Relaxed structures from a DFT study of interstitial H in amorphous In-Ga-Zn oxide (In:Ga:Zn = 3:1:2)

They can include metastable forms and reference structures, such as a clean host or a free molecule. Learned potentials proposed many of the starting structures, and made any amorphous part.

A periodic cell (Ga12HIn36O96Zn24, charge +1), relaxed in HSE06:
169
Lattice="12.9662 0 0 0 12.9662 0 0 0 12.9662" pbc="T T T"
Zn 4.536 7.031 0.018
Ga 0.646 0.427 0.113
O 6.863 8.673 0.128
Ga 8.913 11.73 0.221
In 10.53 2.024 0.438
O 8.778 3.029 0.579
Zn 7.322 1.792 0.739
In 12.114 5.421 0.66
O 1.04 4.615 0.843
Zn 3.934 0.054 0.94
O 5.983 5.875 0.873
O 4.936 11.186 1.05
Zn 8.755 4.867 1.087
O 12.583 12.198 1.065
O 2.082 0.394 1.236
In 10.889 9.286 1.25
O 7.624 12.859 1.383
Zn 4.91 4.365 1.469
In 0.725 10.513 1.545
O 5.983 2.758 1.734
In 3.518 9.703 1.657
O 11.771 7.278 1.797
O 4.546 7.987 1.786
O 1.548 8.442 1.781
O 9.738 11.179 1.808
In 6.892 7.64 1.902
O 10.598 4.742 1.953
O 9.134 8.394 2.017
O 10.343 1.316 2.475
Ga 1.818 4.299 2.502
O 3.441 5.185 2.504
O 8.179 5.93 2.59
In 6.026 11.873 2.692
In 11.376 12.292 2.805
O 4.341 0.437 2.885
Zn 0.459 7.253 2.918
O 12.025 10.181 2.904
O 2.307 10.877 2.92
In 10.103 6.758 3.004
O 6.921 9.871 2.955
Zn 8.675 0.422 3.089
Zn 10.086 3.257 3.12
In 2.06 0.58 3.295
O 2.021 2.677 3.299
O 0.555 5.322 3.432
In 5.511 2.025 3.575
In 4.033 6.793 3.611
In 8.937 10.027 3.576
O 6.129 7.071 3.834
O 6.918 0.442 4.027
O 12.941 0.103 4.054
In 7.1 5.061 4.134
O 8.45 3.352 4.208
O 9.687 12.016 4.231
Zn 2.016 9.517 4.35
H 1.301 2.831 4.489
O 5.443 3.84 4.521
O 10.068 8.513 4.567
O 5.225 11.172 4.631
O 10.921 5.886 4.671
O 0.575 8.202 4.68
O 3.818 8.672 4.653
In 5.992 9.124 4.713
Zn 11.863 9.358 4.736
O 11.224 3.306 4.77
Ga 12.464 4.76 4.848
Zn 12.16 1.656 4.955
O 2.393 0.335 5.385
O 0.743 2.862 5.385
O 7.75 10.382 5.541
O 3.617 6.13 5.591
In 3.615 11.647 5.831
In 6.754 12.231 5.787
In 9.443 3.841 5.945
O 8.032 5.603 5.895
O 1.732 10.72 5.86
O 11.694 10.76 6.096
In 10.238 7.022 6.244
In 0.317 12.215 6.215
In 4.28 4.331 6.289
O 0.22 5.591 6.319
In 10.006 11.971 6.311
Ga 0.543 7.375 6.387
O 11.518 0.539 6.515
O 6.145 8.06 6.537
In 2.138 1.975 6.722
O 4.254 2.297 6.742
O 8.319 0.148 6.798
In 4.017 7.871 6.781
O 11.901 8.089 6.978
O 5.118 12.581 7.046
Ga 7.075 6.521 7.194
Zn 7.955 9.45 7.214
O 10.292 5.145 7.27
O 1.946 7.955 7.439
O 3.851 10.096 7.386
O 5.669 5.182 7.529
O 8.793 7.757 7.465
O 9.81 2.544 7.694
O 2.234 3.843 7.656
Zn 1.916 9.908 7.749
O 0.892 0.714 7.879
Zn 11.828 1.734 8.037
Zn 0.516 4.753 8.032
O 9.603 10.61 8.027
Ga 8.621 1.227 8.234
In 11.564 9.79 8.163
In 5.263 1.362 8.309
O 0.382 10.915 8.275
O 7.14 2.229 8.711
O 6.74 10.116 8.676
Ga 10.364 4.228 8.817
O 12.123 3.562 8.907
O 4.374 7.576 8.857
In 4.884 11.133 8.862
O 7.167 6.642 9.083
O 0.572 6.255 9.293
Zn 9.083 7.322 9.368
Zn 2.693 3.457 9.458
In 5.287 5.619 9.534
O 9.032 0.02 9.616
In 2.448 7.112 9.617
O 5.832 12.776 9.6
In 0.465 12.457 9.651
In 8.362 10.898 9.8
O 3.966 2.011 9.882
O 10.494 5.996 9.861
O 11.487 8.615 9.91
O 2.957 11.584 9.864
O 11.813 1.143 9.963
In 6.167 8.419 9.954
O 3.323 5.21 10.078
O 9.237 3.632 10.205
Ga 12.111 6.904 10.221
O 11.565 11.508 10.306
Ga 7.56 2.992 10.359
O 8.295 8.82 10.397
O 1.846 8.862 10.547
Ga 10.547 0.02 10.691
Zn 3.207 0.334 10.833
O 6.263 4.216 10.85
O 1.481 3.37 10.942
O 4.902 9.962 10.914
In 12.521 2.882 10.985
Ga 3.022 10.169 11.096
O 5.541 6.931 11.264
O 1.334 0.155 11.382
Zn 11.475 9.911 11.366
Zn 6.382 12.947 11.405
Zn 9.807 5.044 11.471
O 6.958 1.829 11.692
In 4.948 2.616 11.71
O 7.554 11.445 11.822
O 12.67 6.704 11.989
In 2.289 4.832 12.133
Zn 6.848 5.774 12.096
O 4.592 0.561 12.203
O 11.265 4.038 12.212
O 2.738 6.837 12.271
Zn 8.58 8.418 12.308
O 9.911 0.195 12.407
O 8.703 6.217 12.49
O 9.815 9.972 12.465
In 1.178 8.158 12.591
Zn 6.015 10.292 12.595
O 12.461 1.807 12.831
O 3.875 3.785 12.891
O 12.574 9.533 12.933
O 2.448 10.164 12.858

A periodic cell (Ga12HIn36O96Zn24, charge +1), relaxed in r2SCAN:
169
Lattice="12.9662 0 0 0 12.9662 0 0 0 12.9662" pbc="T T T"
Zn 4.576 6.988 0.063
O 6.925 8.63 0.099
O 8.667 3.169 0.182
Zn 3.554 12.384 0.221
Ga 8.768 12.116 0.412
In 10.567 2.339 0.469
In 12.157 5.35 0.622
Zn 7.257 1.958 0.711
O 1.038 4.424 0.819
O 6.01 5.851 0.958
O 5.011 11.229 1.021
O 12.44 12.147 0.98
O 2.025 0.211 1.08
Zn 8.725 4.793 1.149
In 10.912 9.373 1.114
O 7.55 0.102 1.499
Zn 4.936 4.306 1.495
In 0.783 10.619 1.509
O 10.684 4.32 1.745
O 11.784 7.222 1.747
In 3.588 9.721 1.744
O 9.713 11.21 1.692
O 4.588 7.979 1.814
O 1.63 8.561 1.763
In 6.893 7.682 1.915
O 6.225 2.939 2.001
O 9.133 8.506 1.983
O 10.29 1.349 2.448
Ga 1.766 4.229 2.513
O 3.439 5.022 2.607
O 8.296 5.94 2.592
In 5.933 12.056 2.711
Zn 0.528 7.366 2.836
O 12.014 10.174 2.818
In 11.323 12.354 2.753
O 4.367 0.581 2.973
In 10.096 6.95 2.988
O 6.908 9.954 2.956
O 2.349 10.969 2.972
In 2.245 0.478 3.15
Zn 10.283 3.192 3.243
Zn 8.659 0.66 3.278
O 0.542 5.439 3.296
O 1.604 2.582 3.355
In 4.054 6.763 3.603
In 8.933 10.12 3.552
In 5.5 2.113 3.763
O 6.177 7.072 3.848
O 0.013 0.112 3.893
O 6.938 0.537 4.147
In 7.161 5.057 4.103
O 8.588 3.312 4.221
O 9.715 12.064 4.265
Zn 0.029 2.065 4.394
O 10.068 8.539 4.547
Zn 2.063 9.642 4.473
O 5.46 3.984 4.589
O 10.749 5.84 4.602
O 0.656 8.253 4.625
O 3.847 8.732 4.582
Zn 11.904 9.348 4.626
O 11.582 3.349 4.729
Ga 12.409 5.018 4.698
In 6.024 9.167 4.729
O 5.277 11.245 4.664
O 2.452 0.319 5.314
O 3.517 6.215 5.578
O 7.82 10.364 5.618
In 6.852 12.229 5.827
In 9.556 3.918 5.913
O 8.061 5.592 5.915
In 3.668 11.7 5.888
In 0.267 12.373 5.933
O 11.786 10.72 5.966
O 1.713 10.812 6.026
O 0.355 5.604 6.162
In 10.145 7.048 6.217
O 0.264 1.671 6.296
In 4.145 4.366 6.269
Ga 0.644 7.41 6.335
In 10.063 11.826 6.444
O 4.307 2.25 6.491
O 6.16 8.067 6.546
O 8.451 0.14 6.823
In 4.032 7.931 6.779
O 11.922 7.988 6.827
In 2.25 1.778 6.895
Ga 7.008 6.48 7.191
O 5.259 12.567 7.173
O 10.449 5.17 7.254
O 3.996 10.09 7.293
Zn 7.952 9.467 7.362
O 2.24 3.843 7.47
O 5.558 5.189 7.51
O 8.74 7.713 7.503
O 1.953 8.075 7.46
O 11.678 12.872 7.476
O 9.92 2.553 7.572
Zn 11.842 1.872 7.675
Zn 0.474 4.732 7.887
In 11.677 9.644 8.029
Zn 2.065 10.151 7.977
O 9.694 10.413 8.069
Ga 8.714 1.296 8.209
In 5.314 1.471 8.174
O 1.727 0.648 8.598
O 7.185 2.233 8.681
O 0.364 10.655 8.67
Ga 10.434 4.215 8.815
O 12.195 3.534 8.85
O 4.387 7.595 8.872
O 6.925 10.126 8.908
In 5.046 11.031 8.88
O 7.12 6.51 9.076
O 0.53 6.224 9.162
Zn 2.622 3.551 9.336
Zn 9.03 7.073 9.342
In 12.913 12.534 9.362
In 2.393 7.135 9.47
O 4.229 2.495 9.567
In 5.233 5.532 9.565
O 8.855 0.244 9.738
O 3.051 11.217 9.666
O 11.564 8.55 9.847
O 5.614 12.855 9.821
O 10.501 5.898 9.876
O 11.641 1.193 9.992
In 6.203 8.35 10.045
O 9.223 3.563 10.116
O 3.208 5.278 10.107
Ga 12.11 6.83 10.198
In 9.03 10.405 10.189
Zn 2.602 0.189 10.283
Ga 7.524 2.974 10.398
O 10.967 11.439 10.425
O 8.316 8.482 10.461
H 4.941 0.035 10.607
Ga 10.371 0.183 10.819
O 1.987 8.683 10.787
In 12.602 2.817 10.928
O 1.619 3.178 10.924
O 6.259 4.186 10.911
Zn 7.248 12.958 10.863
O 5.014 9.921 11.022
Ga 3.128 10.082 11.129
O 5.516 6.836 11.311
Zn 11.765 9.844 11.281
O 0.938 12.718 11.252
Zn 9.724 4.904 11.481
O 3.999 0.438 11.629
In 4.779 2.41 11.566
O 6.827 1.711 11.668
O 12.726 6.614 11.947
O 7.8 11.407 11.901
O 11.331 4.046 12.072
In 2.362 4.699 12.156
Zn 6.824 5.649 12.158
O 10.012 9.514 12.223
Zn 8.674 8.121 12.386
O 9.785 0.468 12.522
O 8.702 6.114 12.531
Zn 6.175 10.313 12.619
O 2.742 6.639 12.686
In 1.208 8.001 12.658
O 12.477 1.826 12.825
Ga 0.518 0.328 12.948
O 3.96 3.625 12.929
O 12.746 9.535 12.896
O 2.655 10.489 12.896

A periodic cell (Ga12HIn36O96Zn24, charge +1), relaxed in HSE06:
169
Lattice="12.9662 0 0 0 12.9662 0 0 0 12.9662" pbc="T T T"
Zn 4.563 6.984 0.055
O 6.937 8.63 0.132
O 8.692 3.152 0.2
Zn 3.559 12.388 0.237
Ga 8.783 12.118 0.403
In 10.58 2.325 0.48
In 12.151 5.34 0.622
Zn 7.274 1.947 0.691
O 1.04 4.454 0.834
O 5.994 5.849 0.948
O 5.012 11.216 1.039
O 12.497 12.15 1.008
O 2.057 0.272 1.089
In 10.9 9.361 1.122
Zn 8.758 4.79 1.151
O 7.556 0.085 1.492
Zn 4.92 4.299 1.48
In 0.772 10.582 1.522
O 10.703 4.287 1.74
O 1.618 8.539 1.741
In 3.577 9.713 1.722
O 9.729 11.217 1.683
O 11.757 7.195 1.763
O 4.572 7.98 1.818
In 6.876 7.656 1.913
O 6.203 2.918 1.957
O 9.137 8.517 2.013
O 10.304 1.328 2.452
Ga 1.764 4.247 2.527
O 3.441 5.028 2.618
O 8.298 5.939 2.594
In 5.926 12.042 2.72
Zn 0.507 7.37 2.841
O 12.005 10.163 2.813
In 11.341 12.341 2.75
O 2.346 10.937 2.948
O 4.385 0.581 2.988
In 10.081 6.963 3.011
O 6.912 9.974 2.986
In 2.264 0.52 3.149
Zn 8.676 0.585 3.253
Zn 10.288 3.171 3.253
O 0.552 5.448 3.325
O 1.599 2.595 3.353
In 4.063 6.761 3.61
In 8.93 10.114 3.558
In 5.549 2.104 3.726
O 6.176 7.07 3.833
O 0.006 0.111 3.903
O 6.951 0.516 4.14
In 7.165 5.066 4.11
O 8.597 3.347 4.224
O 9.729 12.028 4.264
Zn 0.031 2.067 4.398
Zn 2.071 9.645 4.479
O 5.492 3.948 4.589
O 10.746 5.86 4.616
O 0.645 8.267 4.632
O 10.065 8.545 4.561
O 3.848 8.716 4.594
Zn 11.893 9.364 4.637
O 11.589 3.363 4.732
Ga 12.402 5.031 4.709
In 6.013 9.176 4.732
O 5.267 11.248 4.672
O 2.471 0.341 5.301
O 3.552 6.199 5.579
O 7.799 10.365 5.63
In 6.852 12.226 5.823
In 9.542 3.943 5.913
O 8.037 5.589 5.92
In 3.671 11.725 5.889
In 0.261 12.382 5.926
O 11.786 10.735 5.979
O 1.719 10.847 6.016
O 0.328 5.628 6.179
In 10.159 7.065 6.231
O 0.27 1.658 6.297
In 4.17 4.357 6.267
Ga 0.63 7.427 6.34
O 4.288 2.265 6.53
O 6.136 8.056 6.522
In 10.072 11.828 6.458
O 8.456 0.125 6.819
In 4.023 7.933 6.774
O 11.917 8.016 6.842
In 2.244 1.784 6.898
Ga 6.989 6.487 7.182
O 5.268 12.576 7.166
O 10.42 5.184 7.256
O 3.986 10.107 7.281
Zn 7.96 9.476 7.371
O 9.906 2.562 7.545
O 2.229 3.836 7.477
O 5.554 5.186 7.522
O 8.735 7.715 7.488
O 1.951 8.079 7.453
O 11.681 12.877 7.475
Zn 11.829 1.879 7.66
Zn 0.48 4.742 7.9
In 11.677 9.662 8.048
Zn 2.058 10.162 7.964
O 9.698 10.42 8.088
Ga 8.705 1.309 8.183
In 5.301 1.464 8.178
O 1.749 0.631 8.586
O 7.167 2.227 8.653
O 0.357 10.677 8.673
O 12.175 3.536 8.847
Ga 10.43 4.229 8.81
O 4.372 7.604 8.861
O 6.894 10.106 8.9
In 5.041 11.027 8.864
O 7.101 6.537 9.06
O 0.532 6.238 9.178
Zn 2.644 3.558 9.342
Zn 9.014 7.076 9.328
In 12.948 12.558 9.356
In 2.394 7.138 9.472
O 4.198 2.43 9.587
In 5.229 5.558 9.562
O 8.864 0.301 9.731
O 3.068 11.203 9.672
O 11.576 8.557 9.85
O 5.62 12.836 9.814
O 10.496 5.908 9.875
O 11.664 1.179 9.995
In 6.194 8.356 10.033
O 9.197 3.582 10.085
O 3.218 5.289 10.096
Ga 12.104 6.834 10.205
In 9.05 10.378 10.223
Zn 2.625 0.178 10.288
Ga 7.505 2.98 10.359
O 10.934 11.429 10.448
O 8.303 8.484 10.46
H 4.961 0.017 10.598
Ga 10.372 0.185 10.805
O 2.001 8.673 10.799
Zn 7.264 12.965 10.843
In 12.591 2.813 10.929
O 1.583 3.231 10.911
O 6.247 4.19 10.878
O 5.019 9.905 11.035
Ga 3.14 10.073 11.134
O 5.521 6.851 11.302
Zn 11.762 9.839 11.296
O 0.951 12.744 11.253
Zn 9.726 4.885 11.471
O 4.026 0.423 11.64
O 6.827 1.724 11.642
In 4.78 2.391 11.566
O 7.818 11.41 11.891
O 12.701 6.622 11.96
O 11.335 4.04 12.07
Zn 6.808 5.64 12.149
In 2.355 4.694 12.16
O 10.014 9.473 12.235
Zn 8.659 8.096 12.383
O 9.796 0.466 12.512
O 8.691 6.087 12.523
Zn 6.182 10.307 12.623
O 2.731 6.631 12.663
In 1.197 7.987 12.651
O 12.475 1.817 12.819
O 3.957 3.624 12.898
O 12.736 9.521 12.911
O 2.66 10.495 12.894
Ga 0.545 0.338 12.96

A periodic cell (Ga12HIn36O96Zn24, charge +1), relaxed in r2SCAN:
169
Lattice="12.9662 0 0 0 12.9662 0 0 0 12.9662" pbc="T T T"
Zn 4.541 6.993 0.082
O 6.896 8.63 0.123
Zn 3.552 12.395 0.237
O 8.696 3.134 0.335
In 10.54 2.218 0.443
Ga 8.752 12.064 0.418
Zn 7.235 1.937 0.74
In 12.141 5.387 0.651
O 1.002 4.421 0.836
O 5.97 5.85 0.959
O 5.006 11.236 1.038
O 12.428 12.164 0.993
O 2.021 0.222 1.093
In 10.925 9.348 1.135
Zn 8.654 4.825 1.169
O 7.559 0.083 1.51
Zn 4.901 4.31 1.506
In 0.776 10.634 1.518
O 11.83 7.303 1.747
O 9.709 11.189 1.708
O 4.566 7.987 1.831
O 1.633 8.586 1.77
In 3.577 9.736 1.76
O 10.597 4.708 1.91
In 6.864 7.68 1.943
O 6.166 2.917 1.99
O 9.148 8.451 1.963
O 10.303 1.39 2.458
Ga 1.743 4.237 2.529
O 3.413 5.033 2.621
O 8.196 5.972 2.616
In 5.932 12.057 2.726
O 12.019 10.193 2.835
In 11.317 12.344 2.774
In 10.11 6.838 2.925
Zn 0.536 7.394 2.857
O 4.353 0.57 2.998
O 6.907 9.936 2.969
O 2.337 10.988 2.989
In 2.229 0.483 3.166
Zn 10.256 3.276 3.17
Zn 8.664 0.672 3.289
O 0.532 5.462 3.308
O 1.585 2.59 3.369
In 8.935 10.085 3.547
In 4.015 6.777 3.62
In 5.478 2.113 3.773
O 0.001 0.12 3.907
O 6.124 7.086 3.886
O 6.933 0.547 4.15
In 7.122 5.074 4.141
O 8.583 3.345 4.206
O 9.702 12.072 4.262
Zn 12.963 2.072 4.395
O 10.065 8.524 4.524
Zn 2.045 9.662 4.491
O 5.43 3.98 4.602
O 10.734 5.855 4.641
O 0.649 8.266 4.648
O 3.824 8.747 4.605
Zn 11.884 9.342 4.632
O 11.559 3.369 4.685
Ga 12.396 5.036 4.707
In 6.009 9.168 4.747
O 5.271 11.248 4.675
O 2.434 0.329 5.331
O 3.487 6.224 5.597
O 7.815 10.37 5.628
In 6.845 12.235 5.83
In 9.571 3.946 5.892
O 8.04 5.6 5.938
In 3.659 11.712 5.9
In 0.25 12.382 5.945
O 11.771 10.726 5.97
O 1.702 10.829 6.046
O 0.339 5.61 6.177
In 10.116 7.078 6.217
O 0.233 1.691 6.304
In 4.117 4.375 6.282
Ga 0.625 7.418 6.355
In 10.046 11.825 6.445
O 4.279 2.26 6.508
O 6.147 8.083 6.574
O 8.445 0.155 6.815
In 4.014 7.942 6.792
O 11.902 8 6.84
In 2.221 1.792 6.902
Ga 6.991 6.487 7.212
O 5.254 12.575 7.181
O 10.425 5.188 7.273
O 3.986 10.103 7.308
Zn 7.927 9.468 7.37
O 2.214 3.851 7.49
O 5.534 5.199 7.521
O 8.722 7.718 7.529
O 1.935 8.088 7.476
O 11.664 12.876 7.492
O 9.903 2.572 7.577
Zn 11.82 1.877 7.695
Zn 0.446 4.738 7.903
In 11.659 9.657 8.042
Zn 2.054 10.162 7.989
O 9.672 10.415 8.071
Ga 8.692 1.314 8.198
In 5.287 1.477 8.184
O 1.715 0.66 8.61
O 7.162 2.251 8.67
O 0.351 10.658 8.688
Ga 10.4 4.22 8.822
O 12.164 3.545 8.879
O 4.366 7.602 8.883
O 6.917 10.128 8.931
In 5.038 11.04 8.896
O 7.098 6.509 9.097
O 0.505 6.239 9.166
Zn 2.597 3.552 9.355
Zn 9.011 7.069 9.366
In 12.913 12.543 9.371
In 2.37 7.146 9.48
O 4.202 2.491 9.588
In 5.199 5.544 9.573
O 8.828 0.266 9.73
O 3.04 11.231 9.678
O 5.608 12.867 9.832
O 10.482 5.891 9.909
O 11.53 8.555 9.858
O 11.63 1.195 10.013
O 9.208 3.561 10.149
O 3.177 5.285 10.12
In 6.185 8.352 10.063
Ga 12.086 6.84 10.202
In 9.004 10.386 10.191
Zn 2.599 0.203 10.295
Ga 7.497 2.988 10.38
O 10.941 11.427 10.405
O 8.295 8.469 10.497
H 4.935 0.047 10.62
Ga 10.347 0.164 10.788
O 1.974 8.689 10.806
Zn 7.24 0.005 10.881
O 1.577 3.193 10.936
O 6.233 4.193 10.914
In 12.561 2.838 10.955
O 4.996 9.929 11.029
Ga 3.108 10.095 11.141
O 5.472 6.846 11.322
Zn 11.739 9.852 11.293
O 0.937 12.718 11.26
Zn 9.717 4.909 11.513
O 3.998 0.448 11.645
In 4.774 2.422 11.585
O 6.836 1.734 11.683
O 7.773 11.399 11.901
O 12.704 6.61 11.95
O 11.278 4.013 12.177
In 2.329 4.703 12.171
Zn 6.785 5.668 12.158
O 9.996 9.533 12.248
Zn 8.658 8.137 12.435
O 9.763 0.414 12.503
O 8.66 6.108 12.537
Zn 6.15 10.309 12.628
O 2.706 6.638 12.715
In 1.183 8.007 12.673
O 12.473 1.819 12.839
O 3.926 3.63 12.937
O 12.744 9.558 12.893
O 2.65 10.513 12.908
Ga 0.521 0.325 12.955

A periodic cell (Ga12HIn36O96Zn24, charge +1), relaxed in r2SCAN:
169
Lattice="12.9662 0 0 0 12.9662 0 0 0 12.9662" pbc="T T T"
Zn 4.546 6.991 0.071
O 6.893 8.618 0.124
O 8.695 3.126 0.335
Zn 3.545 12.347 0.34
In 10.539 2.212 0.443
Ga 8.757 12.056 0.403
Zn 7.244 1.917 0.733
In 12.135 5.388 0.652
O 1.003 4.439 0.844
O 5.966 5.832 0.942
O 12.478 12.179 0.987
O 2.058 0.3 1.091
In 10.922 9.334 1.138
O 5.01 11.193 1.06
Zn 8.645 4.817 1.165
O 7.561 0.067 1.503
Zn 4.893 4.303 1.502
In 0.773 10.613 1.512
O 9.719 11.192 1.702
O 11.827 7.3 1.753
O 4.564 7.959 1.829
O 1.629 8.564 1.761
In 3.57 9.702 1.781
O 10.589 4.711 1.912
In 6.864 7.666 1.942
O 6.168 2.912 1.967
O 9.145 8.445 1.97
O 10.307 1.385 2.456
Ga 1.74 4.24 2.535
O 3.413 5.03 2.618
O 8.187 5.964 2.613
In 5.942 12.034 2.731
O 12.022 10.192 2.828
In 11.334 12.342 2.759
In 10.103 6.829 2.927
Zn 0.531 7.391 2.864
O 4.363 0.556 2.984
O 6.914 9.923 2.969
O 2.331 10.981 2.977
In 2.232 0.498 3.172
Zn 10.244 3.273 3.164
Zn 8.677 0.645 3.28
O 0.534 5.463 3.32
O 1.579 2.598 3.377
In 8.941 10.083 3.55
In 4.012 6.766 3.63
In 5.501 2.097 3.746
O 0.005 0.119 3.906
O 6.12 7.075 3.886
O 6.944 0.53 4.138
In 7.114 5.066 4.143
O 8.575 3.346 4.204
O 9.717 12.065 4.257
Zn 12.947 2.072 4.385
O 10.076 8.526 4.524
Zn 2.041 9.671 4.5
O 5.428 3.953 4.6
O 10.732 5.855 4.644
O 3.817 8.745 4.597
Zn 11.889 9.354 4.635
O 11.548 3.372 4.678
Ga 12.392 5.034 4.713
O 0.651 8.271 4.651
In 6.011 9.163 4.745
O 5.266 11.231 4.669
O 2.447 0.338 5.319
O 3.497 6.218 5.607
O 7.817 10.369 5.621
In 6.844 12.232 5.828
In 9.567 3.952 5.888
O 8.042 5.605 5.929
In 3.662 11.712 5.907
O 11.784 10.733 5.977
In 0.26 12.399 5.958
O 1.705 10.838 6.053
O 0.331 5.616 6.184
In 10.128 7.086 6.217
O 0.226 1.707 6.29
In 4.132 4.366 6.29
Ga 0.627 7.422 6.359
In 10.056 11.837 6.444
O 4.286 2.269 6.598
O 6.144 8.086 6.573
O 8.445 0.158 6.808
In 4.011 7.952 6.797
O 11.907 8.008 6.849
In 2.22 1.807 6.882
O 5.244 12.569 7.142
Ga 7.003 6.497 7.205
O 10.422 5.194 7.27
O 3.979 10.108 7.342
Zn 7.928 9.476 7.364
O 2.207 3.861 7.493
O 5.55 5.206 7.512
O 8.724 7.724 7.519
O 1.936 8.087 7.484
O 11.668 12.879 7.496
O 9.892 2.579 7.573
Zn 11.817 1.875 7.692
Zn 0.44 4.739 7.906
In 11.662 9.669 8.047
Zn 2.058 10.18 8.009
O 9.673 10.423 8.064
Ga 8.668 1.327 8.185
In 5.272 1.411 8.259
O 1.69 0.606 8.52
O 7.139 2.276 8.66
O 0.354 10.65 8.721
Ga 10.395 4.221 8.814
O 12.155 3.541 8.875
O 4.368 7.602 8.887
O 6.922 10.122 8.931
In 5.048 11.08 8.917
O 7.11 6.519 9.092
O 0.514 6.233 9.181
Zn 2.588 3.553 9.352
Zn 9.022 7.084 9.359
In 12.942 12.546 9.388
In 2.377 7.143 9.492
In 5.21 5.582 9.551
O 8.822 0.301 9.728
O 3.979 2.225 9.675
O 3.041 11.286 9.708
O 5.61 12.872 9.808
O 10.482 5.891 9.903
O 11.516 8.549 9.854
O 11.639 1.184 10.016
O 9.208 3.569 10.15
O 3.204 5.263 10.106
In 6.187 8.368 10.063
Zn 2.664 0.316 10.208
Ga 12.086 6.839 10.201
In 8.987 10.393 10.178
Ga 7.509 2.972 10.375
O 10.929 11.423 10.407
O 8.299 8.471 10.498
Ga 10.338 0.164 10.777
O 1.978 8.706 10.799
Zn 7.197 12.948 10.832
O 1.544 3.23 10.928
O 6.196 4.162 10.872
In 12.543 2.837 10.956
O 4.987 9.929 11.041
H 4.744 0.036 11.071
Ga 3.099 10.124 11.145
O 1.022 12.833 11.241
O 5.486 6.846 11.313
Zn 11.716 9.841 11.292
Zn 9.721 4.916 11.509
In 4.808 2.457 11.578
O 4.071 0.402 11.748
O 6.84 1.731 11.679
O 7.77 11.399 11.891
O 12.696 6.614 11.953
Zn 6.779 5.652 12.141
O 11.271 4.016 12.182
In 2.321 4.702 12.171
O 9.988 9.524 12.26
Zn 8.652 8.129 12.431
O 9.772 0.409 12.501
O 8.646 6.097 12.53
Zn 6.155 10.3 12.628
O 2.715 6.644 12.664
In 1.182 8.007 12.66
O 12.475 1.831 12.85
O 3.908 3.608 12.938
O 12.737 9.553 12.885
O 2.638 10.51 12.927
Ga 0.559 0.358 12.951
